Relaxed structures: C2/c SrSiO3(11-1) on P63/mmc InSe(0001)

2 cells of SrSiO3(11-1) on 11 of InSe(0001), with [112] along [5-4-10]; the film is strained by +3.0% and −3.6% in the plane and +0.6% along its normal. The learned potential PET-MAD placed the film on the substrate, for up to three pairs of terminations. DFT then relaxed up to 6 Å on each side of the interface, with the rest of the substrate held and the rest of the film rigid, and the same atoms of each slab alone.

The interface (66 In, 144 O, 66 Se, 48 Si and 48 Sr atoms), relaxed in r2SCAN+rVV10:
372
Lattice="-2.0128 10.4589 0 -14.0897 -3.4863 0 0 0 61.44" pbc="T T F"
Se -14.083 -1.156 6.76
Se -10.058 -1.156 6.76
Se -6.032 -1.156 6.76
Se -12.07 2.33 6.76
Se -8.045 2.33 6.76
Se -4.019 2.33 6.76
Se -14.083 5.816 6.76
Se -10.058 5.816 6.76
Se -6.032 5.816 6.76
Se -2.006 5.816 6.76
Se -4.019 9.303 6.76
In -12.071 -2.317 8.029
In -14.084 1.17 8.029
In -10.058 1.17 8.029
In -6.033 1.17 8.029
In -2.007 1.17 8.029
In -12.071 4.656 8.029
In -8.045 4.656 8.029
In -4.02 4.656 8.029
In -10.058 8.142 8.029
In -6.033 8.142 8.029
In -2.007 8.142 8.029
In -12.077 -2.324 10.827
In -14.09 1.162 10.827
In -10.064 1.162 10.827
In -6.038 1.162 10.827
In -2.013 1.162 10.827
In -12.077 4.648 10.827
In -8.051 4.648 10.827
In -4.026 4.648 10.827
In -10.064 8.135 10.827
In -6.038 8.135 10.827
In -2.013 8.135 10.827
Se -14.09 -1.162 12.094
Se -10.064 -1.162 12.094
Se -6.038 -1.162 12.094
Se -12.077 2.324 12.094
Se -8.051 2.324 12.094
Se -4.026 2.324 12.094
Se -14.09 5.811 12.094
Se -10.064 5.811 12.094
Se -6.038 5.81 12.094
Se -2.013 5.811 12.094
Se -4.026 9.297 12.094
Se -12.077 -2.324 15.224
Se -14.09 1.162 15.224
Se -10.064 1.162 15.224
Se -6.038 1.162 15.224
Se -2.013 1.162 15.224
Se -12.077 4.648 15.224
Se -8.051 4.648 15.224
Se -4.026 4.648 15.224
Se -10.064 8.135 15.224
Se -6.038 8.135 15.224
Se -2.013 8.135 15.224
In -14.09 -1.162 16.491
In -10.064 -1.162 16.491
In -6.038 -1.162 16.491
In -12.077 2.324 16.491
In -8.051 2.324 16.491
In -4.026 2.324 16.491
In -14.09 5.811 16.491
In -10.064 5.811 16.491
In -6.038 5.81 16.491
In -2.013 5.811 16.491
In -4.026 9.297 16.491
In -14.09 -1.162 19.282
In -10.064 -1.162 19.282
In -6.038 -1.162 19.282
In -12.077 2.324 19.282
In -8.051 2.324 19.282
In -4.026 2.324 19.282
In -14.09 5.811 19.282
In -10.064 5.811 19.282
In -6.038 5.81 19.282
In -2.013 5.811 19.282
In -4.026 9.297 19.282
Se -12.077 -2.324 20.55
Se -14.09 1.162 20.55
Se -10.064 1.162 20.55
Se -6.038 1.162 20.55
Se -2.013 1.162 20.55
Se -12.077 4.648 20.55
Se -8.051 4.648 20.55
Se -4.026 4.648 20.55
Se -10.064 8.135 20.55
Se -6.038 8.135 20.55
Se -2.013 8.135 20.55
Se -14.09 -1.162 23.679
Se -10.064 -1.162 23.679
Se -6.038 -1.162 23.679
Se -12.077 2.324 23.679
Se -8.051 2.324 23.679
Se -4.026 2.324 23.679
Se -14.09 5.811 23.679
Se -10.064 5.811 23.679
Se -6.038 5.81 23.679
Se -2.013 5.811 23.679
Se -4.026 9.297 23.679
In -12.089 -2.322 24.914
In -10.09 1.159 24.869
In -6.03 1.162 24.925
In -1.995 1.163 24.914
In -12.079 4.636 24.9
In -8.048 4.651 24.95
In -4.018 4.65 24.908
In -10.068 8.143 24.935
In -2.014 8.129 24.895
In -6.035 8.139 24.953
In -14.079 1.16 25.241
In -10.073 1.106 27.585
In -12.031 -2.433 27.685
In -2.029 1.124 27.697
In -6.002 1.154 27.697
In -8.019 4.595 27.743
In -4.148 4.628 27.671
In -12.09 4.679 27.661
In -10.049 8.221 27.738
In -1.995 8.232 27.651
In -6.044 8.076 27.758
In -14.044 1.18 28.39
Se -8.101 2.204 28.844
Se -10.06 5.853 28.919
Se -2.233 5.939 28.875
Se -14.049 -1.41 29.028
Se -10.11 -1.157 29.012
Se -3.991 2.314 28.988
Se -11.809 2.457 28.992
Se -14.07 5.756 29.03
Se -6.063 5.789 29.043
Se -4.031 9.277 29.021
Se -6.013 -1.135 29.051
O -13.929 1.157 30.608
O -6.48 3.211 30.782
Si -14.667 2.076 31.687
O -14.725 3.659 31.663
O -9.013 3.294 31.848
Si -7.461 3.936 31.777
O -7.669 5.512 31.805
O -2.128 5.026 31.92
Sr -12.32 -0.162 32.083
Sr -3.066 7.444 32.114
Sr -5.3 1.638 32.159
Sr -10.072 5.696 32.179
O -12.524 6.22 32.475
O -5.475 7.985 32.473
O -10.476 1.165 32.646
O -3.511 2.937 32.868
Si -9.985 2.634 33.01
O -13.84 1.682 33.103
Si -3.006 4.406 33.164
O -6.801 3.541 33.292
O -11.091 -1.674 33.479
O -4.029 0.088 33.5
O -11.008 3.776 33.471
Si -12.437 7.345 33.574
Si -5.379 9.109 33.573
O -3.96 5.591 33.654
Sr -13.417 4.22 33.823
O -10.792 7.669 33.806
O -3.733 9.424 33.787
Sr -6.381 6.047 33.892
Sr -8.983 -0.203 34.161
Sr -1.922 1.55 34.186
O -8.981 2.408 34.335
O -13.732 -0.56 34.378
O -6.731 1.166 34.367
O -1.886 4.187 34.394
Si -14.328 0.924 34.5
O -8.783 6.165 34.53
O -1.724 7.923 34.476
Si -7.344 2.64 34.561
O -12.976 6.684 35.016
O -5.919 8.443 35.015
Si -2.666 9.075 35.032
Si -9.726 7.328 35.057
O -7.213 -1.712 35.586
O -0.16 0.03 35.581
O -14.103 1.926 35.702
Sr -5.355 -0.1 35.949
O -7.21 3.505 35.876
Sr -12.389 -1.853 35.957
Sr -9.741 4.173 36.081
Sr -2.693 5.941 36.079
O -3.604 8.406 36.245
O -10.072 -0.322 36.27
O -3.019 1.419 36.278
O -10.662 6.665 36.265
O -12.326 4.637 36.508
Si -12.268 6.222 36.462
O -5.286 6.389 36.512
Si -5.214 7.975 36.46
O -10.576 2.25 37.314
O -3.531 3.993 37.314
Si -10.642 0.664 37.384
Si -3.597 2.407 37.384
O -12.244 0.233 37.61
O -5.199 1.976 37.61
O -12.836 7.185 37.598
O -5.791 8.929 37.598
Sr -13.156 2.676 37.792
Sr -6.111 4.419 37.792
Sr -8.512 -1.721 37.892
Sr -1.468 0.023 37.892
O -8.702 4.829 38.213
O -1.657 6.572 38.213
O -13.638 -1.86 38.324
O -6.593 -0.116 38.324
Si -13.15 -0.435 38.849
O -9.892 0.272 38.828
Si -6.105 1.308 38.849
O -2.847 2.016 38.828
Si -8.524 5.934 39.342
O -9.16 7.384 39.297
Si -1.479 7.677 39.342
O -2.115 9.127 39.297
O -14.101 0.713 39.4
O -7.056 2.456 39.4
O -13.932 4.47 39.531
O -6.888 6.213 39.531
Sr -9.466 2.753 39.799
Sr -2.421 4.496 39.799
Sr -13.995 7.111 39.799
Sr -6.95 8.854 39.799
O -12.04 -0.706 40.067
O -4.995 1.037 40.067
O -11.873 3.051 40.198
O -4.828 4.794 40.198
O -9.768 -1.878 40.302
Si -10.402 -0.428 40.257
O -2.723 -0.135 40.302
Si -3.357 1.315 40.257
Si -12.824 4.198 40.749
Si -5.779 5.941 40.749
O -9.038 5.233 40.769
O -1.993 6.977 40.769
O -12.338 5.622 41.276
O -5.294 7.365 41.276
O -10.226 0.678 41.386
O -3.181 2.421 41.386
Sr -10.416 7.225 41.707
Sr -3.371 8.968 41.707
Sr -12.818 1.086 41.807
Sr -5.773 2.829 41.807
O -13.731 3.527 41.987
O -6.686 5.27 41.987
O -15.15 7.039 41.997
O -8.105 8.782 41.997
Si -15.334 3.099 42.213
Si -8.289 4.843 42.213
O -8.356 3.257 42.285
O -1.311 5 42.285
O -13.633 -0.852 43.047
O -6.588 0.891 43.047
Si -13.699 -2.439 43.117
Si -6.654 -0.695 43.117
O -8.256 -1.126 43.343
O -1.211 0.617 43.343
O -8.848 5.826 43.331
O -1.803 7.57 43.331
Sr -9.167 1.317 43.525
Sr -2.122 3.06 43.525
Sr -13.582 5.636 43.624
Sr -6.537 7.379 43.624
O -11.759 1.726 43.945
O -4.714 3.469 43.945
O -11.662 7.24 44.057
O -4.617 8.983 44.057
O -12.948 -2.83 44.561
Si -9.162 -1.794 44.582
O -5.903 -1.087 44.561
Si -2.117 -0.051 44.582
O -12.216 4.282 45.029
O -5.172 6.025 45.029
O -10.112 -0.646 45.133
O -3.067 1.097 45.133
Si -11.581 2.832 45.075
Si -4.536 4.575 45.075
O -9.944 3.111 45.263
O -2.899 4.854 45.263
Sr -12.522 -0.349 45.532
Sr -5.477 1.394 45.532
Sr -10.006 5.752 45.531
Sr -2.961 7.495 45.531
O -10.065 8.394 45.8
O -3.02 10.137 45.8
O -7.885 1.692 45.931
O -0.84 3.435 45.931
O -14.837 5.478 46.034
Si -15.471 6.929 45.989
O -7.792 7.221 46.034
Si -8.427 8.672 45.989
O -12.095 2.131 46.501
Si -8.835 2.839 46.482
O -5.05 3.874 46.501
Si -1.79 4.582 46.482
O -8.35 4.263 47.008
O -1.305 6.006 47.008
O -13.283 -2.424 47.118
O -6.238 -0.681 47.118
Sr -13.473 4.123 47.439
Sr -6.428 5.866 47.439
Sr -8.829 -0.273 47.539
Sr -1.784 1.47 47.539
O -9.742 2.168 47.72
O -2.697 3.911 47.72
O -11.162 5.68 47.73
O -4.117 7.423 47.73
Si -11.345 1.74 47.945
Si -4.3 3.483 47.945
O -11.413 0.154 48.017
O -4.368 1.897 48.017
O -9.671 -2.244 48.808
O -2.626 -0.5 48.808
Si -11.736 6.635 48.872
Si -4.691 8.378 48.872
O -11.912 2.728 49.051
O -4.868 4.471 49.051
O -13.346 6.189 49.082
O -6.301 7.932 49.082
Sr -12.239 -1.781 49.255
Sr -5.194 -0.037 49.255
Sr -9.591 4.244 49.388
Sr -2.547 5.987 49.388
O -7.788 0.492 49.58
O -0.743 2.235 49.58
O -14.784 4.105 49.734
O -7.739 5.848 49.734
Si -14.277 5.508 50.285
O -11.034 6.177 50.324
Si -7.232 7.251 50.285
O -3.99 7.921 50.324
Si -14.661 -0.294 50.825
Si -7.616 1.45 50.825
O -8.23 2.929 50.936
O -1.185 4.672 50.936
O -15.212 6.655 50.867
O -8.167 8.398 50.867
O -13.02 -0.038 50.991
O -5.976 1.705 50.991
Sr -12.997 2.57 51.141
Sr -5.952 4.313 51.141
O -13.213 5.142 51.528
O -6.168 6.885 51.528
Sr -8.549 -1.842 51.566
Sr -1.505 -0.098 51.566
O -10.962 -1.395 51.768
O -3.918 0.348 51.768
Si -11.573 5.495 51.756
Si -4.528 7.239 51.756
O -10.881 4.073 51.853
O -3.836 5.816 51.853
O -8.104 0.64 52.179
O -1.06 2.383 52.179
Si -11.957 -0.247 52.272
Si -4.912 1.496 52.272
O -11.476 1.226 52.59
O -4.431 2.969 52.59
O -11.526 6.606 52.872
O -4.481 8.349 52.872
Sr -13.967 7.174 53.091
Sr -6.923 8.917 53.091
Sr -9.609 2.48 53.185
Sr -2.564 4.223 53.185
O -12.828 -0.91 53.501
O -5.783 0.834 53.501
Si -14.425 -1.402 53.717
O -7.267 -1.251 53.725
Si -7.38 0.341 53.717
O -0.222 0.492 53.725
O -8.191 1.282 54.67
O -1.146 3.025 54.67

The strained slab of C2/c SrSiO3(11-1) alone (144 O, 48 Si and 48 Sr atoms), relaxed in r2SCAN+rVV10:
240
Lattice="-2.0128 10.4589 0 -14.0897 -3.4863 0 0 0 38.4" pbc="T T F"
O -13.792 1.113 7.209
O -6.747 2.855 7.209
Si -14.604 2.052 8.166
O -14.719 3.645 8.157
Si -7.559 3.795 8.166
O -7.674 5.388 8.157
O -9.153 3.295 8.385
O -2.108 5.039 8.384
Sr -12.386 -0.105 8.696
Sr -5.341 1.638 8.696
Sr -10.037 5.672 8.758
Sr -2.992 7.415 8.758
O -12.487 6.237 8.991
O -5.442 7.98 8.991
O -10.53 1.17 9.29
O -3.485 2.913 9.29
Si -10.034 2.642 9.609
Si -2.989 4.386 9.609
O -13.884 1.753 9.707
O -6.839 3.496 9.707
O -11.102 -1.683 10.021
O -4.057 0.061 10.021
O -11.019 3.803 10.111
O -3.974 5.546 10.111
Si -12.427 7.349 10.107
Si -5.382 9.092 10.107
Sr -13.436 4.236 10.304
Sr -6.391 5.979 10.303
O -10.787 7.695 10.334
O -3.743 9.438 10.334
Sr -8.985 -0.186 10.718
Sr -1.94 1.557 10.718
O -13.761 -0.551 10.921
O -6.716 1.192 10.921
O -8.969 2.424 10.885
O -1.924 4.167 10.885
Si -14.374 0.93 11.05
O -8.783 6.185 10.997
O -1.738 7.928 10.997
Si -7.329 2.673 11.05
O -12.964 6.667 11.54
O -5.919 8.41 11.54
Si -9.719 7.335 11.576
Si -2.675 9.079 11.576
O -7.201 -1.715 12.122
O -0.156 0.028 12.122
O -14.2 1.869 12.31
O -7.155 3.612 12.31
Sr -12.392 -1.854 12.482
Sr -5.347 -0.111 12.482
Sr -9.748 4.17 12.617
Sr -2.703 5.914 12.617
O -10.07 -0.338 12.808
O -3.026 1.405 12.808
O -10.652 6.656 12.779
O -3.607 8.399 12.779
Si -12.262 6.211 12.994
Si -5.217 7.954 12.994
O -12.315 4.629 13.06
O -5.269 6.372 13.06
O -10.576 2.236 13.847
O -3.532 3.979 13.847
Si -10.642 0.65 13.917
Si -3.598 2.393 13.917
O -12.244 0.219 14.144
O -5.199 1.963 14.144
O -12.836 7.172 14.132
O -5.791 8.915 14.132
Sr -13.156 2.662 14.326
Sr -6.111 4.405 14.326
Sr -8.513 -1.734 14.425
Sr -1.468 0.009 14.425
O -8.703 4.815 14.746
O -1.658 6.558 14.746
O -13.638 -1.874 14.858
O -6.593 -0.13 14.858
Si -13.15 -0.449 15.383
O -9.892 0.259 15.362
Si -6.105 1.295 15.383
O -2.847 2.002 15.362
O -9.16 7.371 15.83
O -2.115 9.114 15.83
O -14.101 0.699 15.933
O -7.056 2.442 15.933
Si -8.524 5.92 15.875
Si -1.48 7.664 15.875
O -13.933 4.456 16.064
O -6.888 6.199 16.064
Sr -9.466 2.739 16.332
Sr -2.421 4.482 16.332
Sr -13.995 7.097 16.332
Sr -6.95 8.841 16.332
O -12.04 -0.72 16.601
O -4.995 1.024 16.601
O -11.874 3.037 16.732
O -4.829 4.78 16.732
O -9.768 -1.892 16.835
Si -10.402 -0.442 16.79
O -2.723 -0.149 16.835
Si -3.358 1.301 16.79
Si -12.824 4.184 17.283
O -9.038 5.22 17.302
Si -5.779 5.927 17.283
O -1.993 6.963 17.302
O -12.339 5.608 17.809
O -5.294 7.352 17.809
O -10.226 0.664 17.919
O -3.181 2.407 17.919
Sr -10.416 7.211 18.24
Sr -3.372 8.954 18.24
Sr -12.818 1.072 18.34
Sr -5.773 2.816 18.34
O -13.731 3.513 18.52
O -6.686 5.256 18.52
O -15.151 7.025 18.53
O -8.106 8.769 18.53
Si -15.334 3.085 18.746
Si -8.289 4.829 18.746
O -8.356 3.243 18.818
O -1.311 4.986 18.818
Si -13.699 -2.452 19.65
O -13.633 -0.866 19.58
Si -6.654 -0.709 19.65
O -6.588 0.877 19.58
O -8.256 -1.139 19.876
O -1.211 0.604 19.876
O -8.848 5.813 19.864
O -1.803 7.556 19.864
Sr -9.168 1.303 20.058
Sr -2.123 3.046 20.058
Sr -13.582 5.622 20.157
Sr -6.537 7.365 20.157
O -11.759 1.713 20.479
O -4.714 3.456 20.479
O -11.663 7.226 20.59
O -4.618 8.97 20.59
O -12.948 -2.844 21.094
Si -9.162 -1.808 21.115
O -5.904 -1.1 21.094
Si -2.117 -0.065 21.115
Si -11.581 2.818 21.608
O -12.217 4.268 21.563
Si -4.536 4.561 21.608
O -5.172 6.011 21.563
O -10.113 -0.66 21.666
O -3.068 1.083 21.666
O -9.944 3.097 21.797
O -2.9 4.84 21.797
Sr -12.523 -0.363 22.065
Sr -5.478 1.38 22.065
Sr -10.007 5.738 22.065
Sr -2.962 7.481 22.065
O -10.065 8.38 22.333
O -3.02 10.123 22.333
O -7.885 1.678 22.464
O -0.84 3.421 22.464
Si -15.472 6.915 22.523
Si -8.427 8.658 22.523
O -14.838 5.465 22.568
O -7.793 7.208 22.568
O -12.095 2.117 23.034
Si -8.836 2.825 23.015
O -5.05 3.861 23.034
Si -1.791 4.568 23.015
O -8.351 4.249 23.542
O -1.306 5.993 23.542
O -13.283 -2.438 23.652
O -6.238 -0.695 23.652
Sr -13.473 4.109 23.973
Sr -6.428 5.852 23.973
Sr -8.83 -0.287 24.073
Sr -1.785 1.456 24.073
O -9.743 2.154 24.253
O -2.698 3.897 24.253
O -11.162 5.666 24.263
O -4.117 7.41 24.263
Si -11.345 1.727 24.479
Si -4.301 3.47 24.479
O -11.413 0.141 24.551
O -4.368 1.884 24.551
O -9.671 -2.257 25.341
O -2.626 -0.514 25.341
Si -11.736 6.621 25.405
Si -4.692 8.364 25.405
O -11.913 2.714 25.584
O -4.868 4.457 25.584
O -13.346 6.175 25.616
O -6.301 7.918 25.616
Sr -12.239 -1.794 25.788
Sr -5.194 -0.051 25.788
Sr -9.592 4.23 25.921
Sr -2.547 5.973 25.921
O -7.788 0.478 26.113
O -0.743 2.221 26.113
O -14.784 4.091 26.267
O -7.74 5.835 26.267
Si -14.278 5.494 26.818
Si -7.233 7.237 26.818
O -11.035 6.164 26.857
O -3.99 7.907 26.857
Si -14.661 -0.307 27.359
Si -7.616 1.436 27.359
O -15.212 6.641 27.401
O -8.167 8.384 27.401
O -13.021 -0.052 27.524
O -5.976 1.691 27.524
O -8.231 2.915 27.469
O -1.186 4.659 27.469
Sr -12.997 2.556 27.674
Sr -5.953 4.299 27.674
Sr -8.55 -1.855 28.099
Sr -1.505 -0.112 28.099
O -13.213 5.128 28.061
O -6.169 6.871 28.061
O -10.963 -1.409 28.301
O -3.918 0.334 28.301
Si -11.573 5.482 28.29
Si -4.529 7.225 28.29
O -10.881 4.059 28.387
O -3.836 5.803 28.387
O -8.105 0.626 28.712
O -1.06 2.369 28.712
Si -11.958 -0.261 28.805
Si -4.913 1.482 28.805
O -11.476 1.212 29.124
O -4.431 2.955 29.124
O -11.527 6.592 29.405
O -4.482 8.335 29.405
Sr -13.968 7.16 29.624
Sr -6.923 8.903 29.624
Sr -9.609 2.466 29.718
Sr -2.564 4.209 29.718
O -12.828 -0.923 30.034
O -5.783 0.82 30.034
Si -14.425 -1.416 30.25
O -7.268 -1.265 30.258
Si -7.381 0.327 30.25
O -0.223 0.478 30.258
O -8.191 1.268 31.203
O -1.146 3.011 31.203
